Relaxed structures: amorphous Al29Si28Ba22Ge21 oxide

A learned potential made each cell by melting and quenching, and DFT then relaxed it at 0 K.

A cell of the glass, with its volume free (Al12Ba8Ge8O64Si11), relaxed in r2SCAN+rVV10:
103
Lattice="11.63 0 0 0 11.63 0 0 0 11.63" pbc="T T T"
O 5.781 11.332 0.004
Al 5.084 7.095 0.305
Al 2.343 7.87 0.267
O 8.221 10.323 0.293
O 11.376 4.099 0.46
Si 6.683 10.113 0.601
Ge 1.516 3.79 0.763
O 1.62 2.048 0.907
O 0.638 11.184 0.873
O 10.269 1.8 1.074
O 5.558 5.706 1.21
Ba 3.345 11.536 1.189
Al 0.214 1.143 1.504
Ba 7.378 2.558 1.509
O 3.781 7.834 1.525
O 1.23 8.643 1.532
Ba 11.228 6.32 1.991
O 4.911 1.837 2.094
O 1.743 4.81 2.124
O 6.204 9.976 2.14
Si 5.757 5.803 2.787
O 6.713 7.195 3.049
Si 1.15 9.055 3.145
O 0.346 1.011 3.193
O 6.592 4.503 3.231
Al 3.553 7.51 3.291
Ge 6.157 8.798 3.467
O 1.986 10.445 3.494
O 7.692 0.818 3.584
O 4.341 5.966 3.568
Ge 4.549 1.642 3.74
O 11.27 9.054 3.728
O 1.904 7.726 3.805
O 2.859 1.692 4.108
O 4.572 8.695 4.145
Al 1.615 0.423 4.222
Ba 10.006 11.492 4.191
O 4.969 11.594 4.252
O 10.673 4.798 4.419
O 7.136 9.716 4.627
Ge 6.707 11.477 4.556
Ba 1.883 4.553 4.669
Al 6.662 4.036 4.901
O 5.425 2.639 4.977
O 8.273 3.664 5.225
Si 9.851 3.85 5.44
O 10.423 2.304 5.518
O 0.954 0.462 5.805
O 6.043 5.313 5.885
O 3.281 6.649 6.22
Ba 10.629 8.173 6.18
O 6.644 0.097 6.31
Al 0.112 1.77 6.515
O 9.718 10.63 6.647
Al 4.718 2.572 6.659
O 3.72 3.96 6.666
Ge 4.53 5.524 6.727
O 0.683 6.083 6.713
Ba 4.644 9.806 6.725
O 0.839 3.297 6.981
O 9.969 4.525 7.024
O 3.9 1.154 7.19
O 6.249 2.496 7.546
Al 2.005 7.068 7.481
Si 6.936 1.025 7.606
Ge 0.01 4.715 7.592
O 8.519 1.183 7.788
O 0.832 8.45 7.875
Si 9.601 11.579 7.912
O 11.013 0.921 7.995
O 5.074 5.834 8.348
O 3.241 8.272 8.261
O 2.689 10.761 8.327
Ge 3.032 0.78 8.638
O 6.269 0.119 8.81
O 2.404 6.035 8.896
O 5.728 8.446 8.915
Al 1.95 9.317 8.903
O 1.622 1.726 9.007
Al 4.324 7.203 9.151
Ba 7.331 4.378 9.315
O 0.07 5.031 9.329
O 9.396 10.916 9.338
Si 0.196 1.109 9.438
O 8.298 8.378 9.911
O 0.413 11.239 9.98
Si 1.471 5.513 10.106
Si 6.757 8.023 10.073
O 3.926 0.89 10.167
Ge 5.694 0.885 10.295
O 10.991 2.171 10.269
O 6.326 6.545 10.553
Al 9.2 9.731 10.574
O 6.424 2.35 10.692
O 1.805 9.33 10.75
O 2.216 4.252 10.847
O 3.763 7.364 10.805
O 10.747 9.289 11.229
O 8.917 3.648 11.262
O 1.193 6.617 11.287
Si 0.432 10.182 11.268
Si 10.315 2.967 11.543
O 6.156 8.699 11.558

A cell of the glass, with its volume free (Al10Ba9Ge8O62Si11), relaxed in r2SCAN+rVV10:
100
Lattice="11.4944 0 0 0 11.4944 0 0 0 11.4944" pbc="T T T"
O 1.515 2.859 0.092
O 1.155 5.594 0.106
O 1.782 0.162 0.159
O 6.487 1.195 0.715
Si 4.403 7.275 0.65
Si 8.627 9.706 0.652
O 0.65 8.225 0.887
O 7.058 9.732 1.1
O 3.604 1.551 1.235
O 4.615 8.766 1.332
O 5.198 3.795 1.476
Al 5.271 2.086 1.607
O 9.219 4.081 1.562
O 7.313 5.855 1.775
O 4.446 6.29 1.922
O 9.858 6.656 1.896
Al 10.703 8.151 1.875
O 9.602 9.56 1.946
Ba 2.527 4.344 2.124
Al 5.802 5.185 2.261
Si 8.8 5.53 2.28
Ba 9.416 1.101 2.387
Ge 5.992 9.266 2.397
Ba 2.196 10.872 2.522
O 0.41 1.074 3.054
O 5.042 10.54 3.158
O 1.945 6.562 3.272
O 5.354 1.786 3.37
O 11.318 8.382 3.51
O 6.615 8.258 3.626
O 0.285 3.807 3.945
O 8.803 5.358 3.903
O 5.589 5.117 3.996
O 8.531 2.477 4.148
Si 0.845 7.297 4.138
Al 5.785 0.254 4.217
O 2.659 2.312 4.179
Ge 0.918 2.162 4.281
O 7.487 11.367 4.386
Ba 4.207 7.483 4.51
Al 4.287 2.173 4.781
Ba 8.836 8.615 4.917
Ge 8.582 3.945 4.971
O 11.373 6.274 4.973
O 1.746 8.221 5.159
Si 11.463 4.693 5.306
O 9.956 11.278 5.422
O 4.832 0.732 5.606
Si 5.724 4.737 5.556
O 1.016 10.696 5.708
Ge 8.288 0.342 5.921
O 0.277 1.707 5.851
O 4.754 3.471 5.853
O 10.056 4.179 5.967
O 7.257 4.44 6.017
O 1.24 4.308 6.245
Si 11.315 0.183 6.281
Si 1.645 9.326 6.341
O 5.188 6.024 6.37
O 3.214 9.544 6.666
O 8.141 1.757 6.86
O 7.799 10.431 6.904
O 0.691 8.814 7.493
Ge 1.388 5.086 7.832
O 11.38 5.972 7.82
O 11.087 0.255 7.852
O 2.803 6.032 7.868
Al 4.499 6.326 7.966
Si 4 9.46 8.128
Ba 5.115 2.063 8.166
Ba 10.126 2.696 8.213
O 4.728 8.02 8.186
O 5.156 10.625 8.162
Al 11.364 7.577 8.414
Al 6.902 10.631 8.39
O 9.789 8.328 8.485
O 5.336 5.173 9.019
O 1.226 3.866 9.056
O 2.987 9.796 9.319
O 6.958 0.565 9.447
O 7.864 6.547 9.388
O 7.206 9.328 9.49
Ge 8.466 8.17 9.58
O 0.743 7.624 9.912
Ba 0.539 10.386 9.853
O 3.479 1.567 10.099
Ge 6.515 5.742 10.157
O 10.432 4.278 10.479
Al 0.695 4.156 10.703
O 7.361 4.317 10.76
Ba 4.731 10.807 10.909
Al 7.703 0.92 10.976
O 8.95 2.148 10.989
O 5.641 6.916 11.158
O 9.097 8.448 11.222
Ge 8.971 3.851 11.326
Si 1.349 7.187 11.329
Si 2.56 1.584 11.42
O 2.984 7.385 11.397
O 8.855 11.135 11.453

A cell of the glass, with its volume free (Al12Ba8Ge8O62Si10), relaxed in r2SCAN+rVV10:
100
Lattice="11.6052 0 0 0 11.6052 0 0 0 11.6052" pbc="T T T"
Ge 2.084 1.364 0.001
Si 4.609 3.413 0.198
O 6.339 6.518 0.224
O 7.678 2.201 0.299
Al 5.347 7.922 0.3
O 3.605 4.618 0.46
Ba 10.292 3.066 0.611
O 6.316 9.294 0.696
Si 2.409 7.967 0.859
O 7.846 4.659 1.026
O 4.278 10.998 1.107
O 3.933 7.717 1.277
O 1.82 9.39 1.329
Si 7.238 3.189 1.514
Si 7.284 6.13 1.482
O 1.585 6.689 1.468
O 8.542 7.158 1.484
O 1.728 0.659 1.563
O 5.587 3.23 1.551
O 10.923 7.801 1.907
O 9.26 9.737 1.905
Ge 5.721 10.42 1.911
Al 2.713 10.828 1.887
O 7.078 11.564 1.985
Si 9.394 8.18 2.394
O 11.283 5.18 2.501
Si 0.325 6.675 2.482
O 8.088 2.931 2.809
Ge 8.516 11.075 2.828
O 6.512 6.125 2.869
O 9.66 0.738 2.986
Ba 4.108 5.201 3.007
O 11.08 2.639 3.079
O 5.41 9.855 3.523
O 2.798 10.841 3.611
Si 11.292 4.082 3.776
O 5.097 1.005 3.918
Al 9.319 2.341 3.952
O 0.828 6.977 3.966
O 9.142 8.004 3.967
Ba 0.568 0.316 4.248
Al 4.371 11.036 4.335
O 5.835 3.888 4.547
O 9.854 4.132 4.547
O 8.433 10.538 4.525
O 1.094 4.177 4.555
Ge 6.028 2.205 4.715
O 7.71 1.619 4.904
O 11.338 9.101 5.033
Ba 7.94 5.724 5.055
Al 9.541 9.249 5.32
Si 0.405 7.686 5.377
O 3.105 2.249 5.5
O 9.975 1.624 5.604
Al 8.682 0.269 5.776
Al 1.832 3.377 5.943
O 4.127 11.116 6.07
O 10.843 6.792 6.173
O 1.719 7.561 6.292
O 0.748 2.08 6.446
O 9.994 10.746 6.374
Ge 3.799 1.116 6.623
O 5.468 1.939 6.606
O 8.589 8.479 6.614
Si 10.829 2.154 6.947
O 2.369 4.602 7.046
O 7.634 0.236 7.189
O 7.666 3.375 7.297
Al 1.913 6.243 7.395
O 10.535 3.629 7.48
Ge 6.976 1.784 7.582
Si 10.609 6.538 7.79
O 9.155 5.772 7.927
Al 10.616 11.073 7.981
O 3.078 0.971 8.202
O 10.452 1.179 8.164
Al 9.037 4.037 8.201
Ge 8.836 8.803 8.32
O 0.417 5.979 8.371
O 0.613 10.593 8.446
O 3.171 6.731 8.553
O 10.351 7.888 8.696
O 3.314 9.793 8.887
Al 2.196 11.182 8.875
O 9.457 10.291 9.079
O 7.402 8.404 9.175
O 6.65 1.541 9.28
Ba 6.539 6.054 9.307
Ge 3.288 8.18 9.503
O 8.503 3.802 9.832
Ba 2.19 4.25 9.774
Ba 6.069 10.552 9.753
O 4.873 8.057 10.225
Al 7.167 2.813 10.355
O 5.653 3.719 10.569
O 1.926 11.561 10.576
O 2.098 7.932 10.829
Ba 11.438 9.609 10.874
O 0.935 2.596 11.176
O 3.732 2.074 11.399

A cell of the glass, with its volume free (Al10Ba9Ge8O62Si11), relaxed in r2SCAN+rVV10:
100
Lattice="11.5264 0 0 0 11.5264 0 0 0 11.5264" pbc="T T T"
O 4.938 4.233 0.047
Al 4.354 2.591 0.169
O 3.093 6.151 0.244
O 8.36 2.118 0.34
O 10.301 8.707 0.394
Ba 7.597 5.091 0.63
Al 10.38 6.966 0.713
Si 6.955 1.624 0.911
O 0.539 6.436 0.983
Ba 9.728 11.437 1.297
Ba 1.905 0.433 1.375
Ge 6.059 10.151 1.47
O 7.033 0.113 1.563
O 11.437 2.088 1.824
O 3.901 2.422 1.873
O 6.511 2.69 2.106
O 7.047 8.975 2.247
O 4.503 10.472 2.236
O 9.373 6.811 2.261
O 10.007 4.323 2.353
Si 5.094 2.795 2.915
Ba 2.455 6.286 2.867
Si 10.624 2.871 2.976
Al 7.955 7.738 3.031
O 7.032 6.225 3.077
O 2.4 9.036 3.142
Si 10.132 5.677 3.345
O 9.416 1.879 3.419
O 4.957 4.341 3.411
Si 3.582 10.043 3.542
O 11.512 6.4 3.625
O 2.812 11.495 3.934
O 5.049 1.776 4.165
O 11.514 3.448 4.151
Ge 5.89 5.598 4.215
O 4.67 6.823 4.299
O 8.64 8.494 4.442
O 10.111 10.831 4.637
O 9.245 5.44 4.651
Ba 0.191 8.724 4.684
Al 9.231 0.898 4.837
O 4.465 9.643 4.81
Ge 3.503 1.306 4.853
O 2.449 2.632 4.936
O 7.691 11.508 4.997
O 1.925 5.309 5.253
Ge 8.584 10.025 5.286
Al 1.156 3.705 5.368
Al 4.588 8.085 5.519
O 6.708 4.957 5.708
O 9.781 1.732 6.229
Al 8.483 5.272 6.173
O 3.002 7.647 6.24
Si 2.777 6.035 6.406
O 6.018 7.961 6.435
O 3.866 0.828 6.494
O 4.16 5.256 6.616
O 0.237 3.569 6.849
O 8.661 9.834 7.033
O 8.51 6.806 7.072
Si 10.342 2.869 7.189
Al 5.658 4.696 7.232
O 11.409 8.585 7.152
O 9.248 4.106 7.274
O 5.579 2.989 7.626
Ge 4.128 2.064 7.711
Ge 6.958 7.331 7.743
O 1.859 5.842 7.761
Al 10.151 9.512 7.918
O 2.737 3.104 8.047
O 6.454 5.746 8.35
Ba 10.73 6.292 8.472
Ba 1.98 9.387 8.461
O 10.934 10.968 8.468
O 10.625 2.13 8.68
O 1.528 0.859 8.844
Ge 2.459 4.61 8.846
O 4.201 0.867 9.014
O 6.598 8.52 8.998
Ba 6.863 11.233 9.109
Si 11.431 0.755 9.228
O 9.676 8.535 9.301
O 3.952 5.317 9.424
Si 2.795 0.764 9.895
O 1.22 7.584 9.926
O 1.284 4.737 10.173
Al 6.389 8.173 10.708
O 2.702 10.914 10.668
O 11.326 0.757 10.829
Si 9.131 8.916 10.776
O 8.557 10.419 10.77
O 2.884 2.066 10.9
Si 4.412 5.618 10.953
O 9.887 5.786 11.056
Ge 1.475 6.36 11.055
O 5.558 6.708 11.118
Ba 10.712 3.305 11.198
O 5.75 1.589 11.343
O 7.994 7.826 11.266
O 5.74 9.678 11.343

A cell of the glass, with its volume free (Al12Ba8Ge8O64Si11), relaxed in r2SCAN+rVV10:
103
Lattice="11.5658 0 0 0 11.5658 0 0 0 11.5658" pbc="T T T"
Si 7.111 10.989 0.057
O 10.821 2.653 0.17
O 8.559 0.057 0.303
Ba 3.132 2.844 0.348
Al 10.193 0.85 0.383
O 0.077 11.204 0.442
O 7.523 7.37 0.739
Si 7.348 5.796 0.829
O 0.242 5.014 0.877
O 5.756 5.435 0.893
Al 11.308 6.62 1.049
Ge 2.731 6.773 1.063
O 3.813 8.111 1.116
Si 11.442 3.54 1.41
O 6.625 10.091 1.401
O 1.18 7.504 1.536
Ba 9.185 9.074 1.543
O 3.201 5.378 2.023
O 10.112 1.036 2.138
O 1.144 2.84 2.083
O 7.974 5.121 2.167
Al 4.865 4.888 2.272
Ba 2.294 10.024 2.301
O 4.765 3.129 2.412
O 10.168 6.59 2.436
O 10.291 3.876 2.56
Si 9.403 5.223 2.9
Si 6.348 10.457 2.955
O 6.815 0.436 3.117
Ge 10.786 0.597 3.634
O 4.885 10.207 3.579
O 7.42 9.527 3.803
O 0.722 11.378 3.923
O 5.339 5.036 4.043
Al 4.952 3.017 4.112
O 9.728 10.732 4.142
Ba 1.044 4.233 4.38
O 7.676 2.529 4.536
O 9.196 4.981 4.48
Si 6.899 1.129 4.602
O 10.469 1.94 4.773
Al 9.198 3.244 4.893
O 2.943 6.158 4.852
O 2.619 9.336 4.902
O 5.372 1.567 4.959
Si 8.414 10.209 4.965
O 3.636 3.638 5.144
Si 4.174 5.196 5.221
Al 4.346 9.719 5.204
O 7.585 11.525 5.531
Al 2.902 7.734 5.622
O 4.643 8.102 5.831
O 8.866 9.062 5.954
Ba 11.559 9.781 6.014
O 1.136 2.646 6.246
O 9.773 3.383 6.532
Ba 7.169 7.095 6.492
O 1.395 7.579 6.531
O 4.735 10.781 6.552
Al 11.119 2.186 6.718
O 4.824 5.516 6.65
O 11.176 5.618 6.923
Ba 3.162 1.638 6.993
O 10.973 0.509 7.241
Si 0.562 6.75 7.638
O 5.442 3.053 7.662
Ge 10.143 4.509 7.947
O 6.684 9.364 7.897
Si 5.593 10.573 7.917
O 8.347 4.787 8.098
Al 4.88 4.644 8.151
O 6.438 0.401 8.254
O 11.186 7.824 8.435
O 11.051 3.051 8.478
O 1.645 6.113 8.621
O 9.475 10.246 8.659
Ge 10.668 11.436 8.843
Ge 5.893 1.931 8.925
Al 8.063 9.375 9.016
O 3.48 4.381 9.1
O 8.49 7.664 9.15
O 6.019 5.518 9.167
O 4.576 10.287 9.172
O 0.669 10.617 9.247
O 10.409 5.419 9.513
O 4.301 1.529 9.618
Ge 7.433 4.548 9.581
Ge 10.079 7.129 9.669
Si 2.216 5.142 9.763
O 7.065 2.824 9.883
O 10.392 1.067 10.074
Al 0.084 2.662 10.097
O 1.46 1.525 10.207
O 1.249 4.014 10.315
Al 4.349 11.502 10.4
O 7.312 9.797 10.538
Ge 1.247 11.436 10.718
Ba 5.421 7.837 10.755
O 2.794 6.123 10.953
O 8.068 5.069 11.106
O 5.794 0.285 11.319
O 10.527 7.542 11.316
O 2.894 11.119 11.331

A cell of the glass, with its volume free (Al10Ba9Ge8O60Si10), relaxed in r2SCAN+rVV10:
97
Lattice="11.3205 0 0 0 11.3205 0 0 0 11.3205" pbc="T T T"
O 0.054 1.112 0.014
O 8.779 5.96 0.023
Ba 8.897 1.783 0.086
O 3.813 8.381 0.27
O 1.754 10.383 0.369
O 6.749 4.133 0.697
Al 7.267 5.753 0.832
Si 1.045 0.385 1.01
Si 5.877 2.836 1.013
Al 2.776 3.041 0.967
O 0.817 6.818 1.142
Si 0.536 5.245 1.267
O 2.155 1.509 1.644
O 4.404 3.117 1.643
O 1.889 4.39 1.632
O 6.734 1.872 1.994
Ge 4.364 8.606 1.991
O 6.107 9.119 1.955
O 9.303 9.1 2.055
O 10.764 4.832 2.417
O 7.499 6.387 2.449
O 0.477 0.013 2.517
O 9.344 2.541 2.712
O 3.334 9.715 2.74
Ba 0.714 8.684 2.853
O 4.887 7.195 3.003
Ge 6.647 7.735 3.03
Al 7.912 1.78 3.349
O 7.912 0.016 3.413
Ba 5.073 0.243 3.367
Al 1.335 1.291 3.415
Si 10.449 3.553 3.378
Ge 8.683 9.797 3.479
O 0.502 2.768 3.682
Ba 3.441 5.03 3.77
O 7.502 8.633 4.289
O 2.875 1.377 4.373
O 2.186 7.221 4.419
O 6.892 2.42 4.583
O 10.076 9.752 4.646
O 9.763 4.122 4.711
O 0.783 0.44 5.278
O 9.263 0.964 5.725
Ge 10.5 11.096 5.703
Ge 2.273 1.206 6.02
Si 6.271 2.102 6.03
Ge 2.764 7.674 5.965
O 5.973 0.488 6.092
O 4.929 3.002 6.174
O 2.828 5.028 6.242
O 4.516 7.258 6.152
O 2.737 9.448 6.2
Si 9.919 4.476 6.286
O 11.204 5.446 6.484
O 8.589 5.206 6.777
O 2.075 2.661 6.937
Al 3.58 3.666 7.031
Ba 9.358 7.574 7.042
O 10.213 3.106 7.116
Al 9.005 1.886 7.208
O 7.336 2.389 7.247
Al 1.447 5.548 7.198
O 3.216 0.458 7.287
O 1.714 7.283 7.338
O 10.643 10.315 7.265
O 5.191 9.564 7.48
Ge 5.372 7.731 7.618
Al 6.388 10.936 7.564
Ge 3.453 10.104 7.655
O 7.999 10.274 7.777
O 6.967 7.247 7.89
Si 9.471 10.617 8.44
O 9.483 0.928 8.638
O 4.192 4.117 8.618
Ba 6.952 4.642 8.673
O 1.719 4.911 8.836
O 5.621 0.371 8.911
O 4.372 7.449 9
Ba 0.394 2.562 9.206
O 2.84 9.805 9.244
O 10.246 6.398 9.27
O 9.918 9.622 9.591
Si 3.045 4.489 9.716
O 9.234 3.859 9.771
Ba 0.895 7.819 9.943
Si 9.845 5.252 10.335
Si 5.844 0.46 10.503
O 2.658 3.137 10.555
Al 4.554 6.975 10.65
O 3.482 5.624 10.77
O 5.804 2.072 10.888
Al 3.285 10.056 10.926
O 7.263 11.17 10.924
Ba 8.089 8.76 11.124
O 11.21 4.725 11.158
O 6.137 6.767 11.271
O 4.592 11.093 11.31
